Relaxed structures: Cmcm TiSi2(010) on I-42m Zr3GeO8(001)

2 cells of TiSi2(010) on 1 of Zr3GeO8(001), with [101] along [100]; the film is strained by +0.5% and −0.6% in the plane and +0.0% along its normal. The learned potential PET-MAD placed the film on the substrate, for up to three pairs of terminations. DFT then relaxed up to 6 Å on each side of the interface, with the rest of the substrate held and the rest of the film rigid, and the same atoms of each slab alone.

The strained slab of Cmcm TiSi2(010) alone (16 Si and 8 Ti atoms), relaxed in r2SCAN+rVV10:
24
Lattice="5.0088 0 0 0 5.0088 0 0 0 25.6" pbc="T T F"
Si 1.211 1.303 6.777
Ti 3.715 1.301 7.047
Ti 1.209 3.807 7.047
Si 3.714 3.806 7.477
Si 2.369 0.143 8.933
Si 0.051 2.461 8.933
Ti 4.919 0.002 9.7
Ti 2.51 2.602 9.701
Si 1.21 1.302 11.679
Si 3.714 1.302 11.669
Si 1.21 3.806 11.669
Si 3.714 3.806 11.688
Ti 2.462 0.05 13.688
Ti 4.966 2.554 13.688
Si 4.968 0.049 14.306
Si 2.463 2.553 14.306
Si 3.713 1.303 15.93
Si 1.209 3.807 15.93
Ti 1.21 1.301 16.408
Ti 3.714 3.806 16.408
Si 4.969 0.049 18.438
Si 2.46 0.051 18.424
Si 2.464 2.554 18.438
Si 4.965 2.555 18.424

The interface (4 Ge, 32 O, 16 Si, 8 Ti and 12 Zr atoms), relaxed in r2SCAN+rVV10:
72
Lattice="5.0088 0 0 0 5.0088 0 0 0 48" pbc="T T F"
O 1.163 1.177 7.272
O 3.839 3.853 7.273
Zr 2.498 0.009 8.23
Zr 5.004 2.514 8.23
O 3.505 1.508 9.122
O 1.502 3.511 9.121
O 1.074 1.077 9.948
O 3.936 3.934 9.947
Zr 2.503 2.506 10.834
Ge 0 0 10.858
O 3.93 1.078 11.77
O 1.079 3.932 11.771
O 1.519 1.519 12.514
O 3.49 3.49 12.514
Zr 2.504 0 13.466
Zr 0 2.504 13.466
O 4.023 0.986 14.417
O 0.986 4.023 14.417
O 1.435 1.435 15.142
O 3.573 3.573 15.142
Zr 0 0 16.079
Ge 2.504 2.504 16.079
O 3.573 1.435 17.016
O 1.435 3.573 17.016
O 0.986 0.986 17.741
O 4.023 4.023 17.741
Zr 2.504 0 18.693
Zr 0 2.504 18.693
O 3.49 1.519 19.644
O 1.519 3.49 19.644
O 1.069 1.069 20.369
O 3.94 3.94 20.369
Ge 0 0 21.306
Zr 2.504 2.504 21.306
O 3.94 1.069 22.228
O 1.069 3.94 22.228
O 1.522 1.52 22.993
O 3.485 3.484 22.991
Zr 5 2.491 23.923
Zr 2.495 5.001 23.924
O 3.995 0.995 24.848
O 1.015 3.974 24.85
O 1.403 1.377 25.7
O 3.61 3.586 25.701
Ge 2.505 2.482 26.549
Zr 0 4.987 26.542
O 3.608 1.377 27.384
O 1.399 3.583 27.384
Ti 3.779 1.201 29.363
Ti 1.226 3.753 29.363
Si 1.251 1.225 29.802
Si 3.753 3.728 29.803
Si 2.502 2.476 31.435
Si 5.007 4.98 31.432
Ti 5.007 2.475 32.081
Ti 2.502 4.98 32.081
Si 1.25 1.223 34.069
Si 3.755 1.223 34.054
Si 1.25 3.728 34.054
Si 3.755 3.728 34.069
Ti 2.502 2.475 36.055
Ti 5.007 4.98 36.055
Si 0 2.476 36.672
Si 2.504 4.981 36.672
Si 3.754 1.222 38.297
Si 1.25 3.727 38.297
Ti 1.25 1.224 38.774
Ti 3.755 3.728 38.774
Si 0.001 2.476 40.805
Si 2.501 2.474 40.79
Si 2.505 4.98 40.805
Si 5.005 4.978 40.79

The slab of I-42m Zr3GeO8(001) alone (4 Ge, 32 O and 12 Zr atoms), relaxed in r2SCAN+rVV10:
48
Lattice="5.0088 0 0 0 5.0088 0 0 0 33.6" pbc="T T F"
O 1.163 1.177 6.723
O 3.839 3.853 6.724
Zr 2.498 0.009 7.681
Zr 5.004 2.514 7.682
O 3.505 1.508 8.573
O 1.502 3.511 8.572
O 1.074 1.077 9.399
O 3.936 3.934 9.399
Ge 0 0 10.31
Zr 2.503 2.506 10.286
O 3.93 1.078 11.222
O 1.079 3.932 11.222
O 1.519 1.519 11.965
O 3.49 3.49 11.965
Zr 2.504 0 12.917
Zr 0 2.504 12.917
O 4.023 0.986 13.868
O 0.986 4.023 13.868
O 1.435 1.435 14.593
O 3.573 3.573 14.593
Zr 0 0 15.53
Ge 2.504 2.504 15.53
O 3.573 1.435 16.467
O 1.435 3.573 16.467
O 0.986 0.986 17.192
O 4.023 4.023 17.192
Zr 2.504 0 18.144
Zr 0 2.504 18.144
O 3.49 1.519 19.096
O 1.519 3.49 19.096
O 1.069 1.069 19.821
O 3.94 3.94 19.821
Ge 0 0 20.758
Zr 2.504 2.504 20.758
O 3.938 1.072 21.675
O 1.073 3.937 21.673
O 1.52 1.532 22.456
O 3.476 3.488 22.455
Zr 0.009 2.514 23.38
Zr 2.482 4.991 23.379
O 3.943 1.056 24.273
O 0.857 4.142 24.251
O 1.29 1.553 25.21
O 3.445 3.708 25.21
Zr 4.893 0.105 25.939
Ge 2.383 2.615 26.176
O 3.547 1.451 26.867
O 1.214 3.783 26.869

The interface (4 Ge, 32 O, 16 Si, 8 Ti and 12 Zr atoms), relaxed in r2SCAN+rVV10:
72
Lattice="5.0088 0 0 0 5.0088 0 0 0 48" pbc="T T F"
O 1.163 1.177 7.227
O 3.839 3.853 7.228
Zr 2.498 0.009 8.184
Zr 5.004 2.514 8.185
O 3.505 1.508 9.077
O 1.502 3.511 9.075
O 1.074 1.077 9.902
O 3.936 3.934 9.902
Ge 0 0 10.813
Zr 2.503 2.506 10.789
O 3.93 1.078 11.725
O 1.079 3.932 11.726
O 1.519 1.519 12.468
O 3.49 3.49 12.468
Zr 2.504 0 13.42
Zr 0 2.504 13.42
O 4.023 0.986 14.372
O 0.986 4.023 14.372
O 1.435 1.435 15.097
O 3.573 3.573 15.097
Zr 0 0 16.034
Ge 2.504 2.504 16.034
O 3.573 1.435 16.971
O 1.435 3.573 16.971
O 0.986 0.986 17.696
O 4.023 4.023 17.696
Zr 2.504 0 18.647
Zr 0 2.504 18.647
O 3.49 1.519 19.599
O 1.519 3.49 19.599
O 1.069 1.069 20.324
O 3.94 3.94 20.324
Ge 0 0 21.261
Zr 2.504 2.504 21.261
O 3.941 1.071 22.184
O 1.071 3.941 22.184
O 1.523 1.522 22.948
O 3.485 3.483 22.944
Zr 4.998 2.489 23.88
Zr 2.492 4.998 23.879
O 4.021 0.964 24.795
O 0.977 4.01 24.797
O 1.416 1.402 25.638
O 3.581 3.566 25.638
Ge 2.498 2.485 26.544
Zr 5.002 4.989 26.487
O 3.625 1.355 27.332
O 1.371 3.613 27.332
Si 1.227 1.213 29.213
Si 3.77 3.755 29.209
Ti 3.733 1.248 29.467
Ti 1.264 3.72 29.468
Si 2.499 2.483 31.509
Si 5.003 2.483 31.496
Si 2.499 4.988 31.497
Si 5.003 4.988 31.476
Ti 1.248 1.232 33.521
Ti 3.75 3.734 33.521
Si 3.751 1.231 34.108
Si 1.246 3.735 34.108
Si 2.5 2.483 35.694
Si 5.004 4.988 35.694
Ti 5.005 2.482 36.259
Ti 2.5 4.987 36.259
Si 1.25 1.233 38.261
Si 3.754 1.235 38.271
Si 1.25 3.74 38.271
Si 3.755 3.738 38.261
Ti 2.496 2.482 40.229
Ti 5.001 4.987 40.229
Si 5.002 2.481 40.822
Si 2.497 4.986 40.822

The strained slab of Cmcm TiSi2(010) alone (16 Si and 8 Ti atoms), relaxed in r2SCAN+rVV10:
24
Lattice="5.0088 0 0 0 5.0088 0 0 0 25.6" pbc="T T F"
Si 1.248 1.225 6.977
Si 3.752 3.729 6.977
Ti 3.752 1.225 7.446
Ti 1.248 3.729 7.446
Si 2.5 2.477 9.415
Si 5.004 2.478 9.418
Si 2.5 4.982 9.418
Si 5.004 4.982 9.415
Ti 1.247 1.225 11.418
Ti 3.752 3.73 11.418
Si 3.751 1.225 12.012
Si 1.247 3.73 12.012
Si 2.5 2.478 13.598
Si 5.005 4.982 13.598
Ti 5.005 2.477 14.163
Ti 2.501 4.981 14.163
Si 1.251 1.228 16.165
Si 3.755 1.23 16.175
Si 1.25 3.734 16.175
Si 3.755 3.732 16.165
Ti 2.497 2.476 18.133
Ti 5.001 4.981 18.133
Si 5.002 2.476 18.726
Si 2.498 4.98 18.726
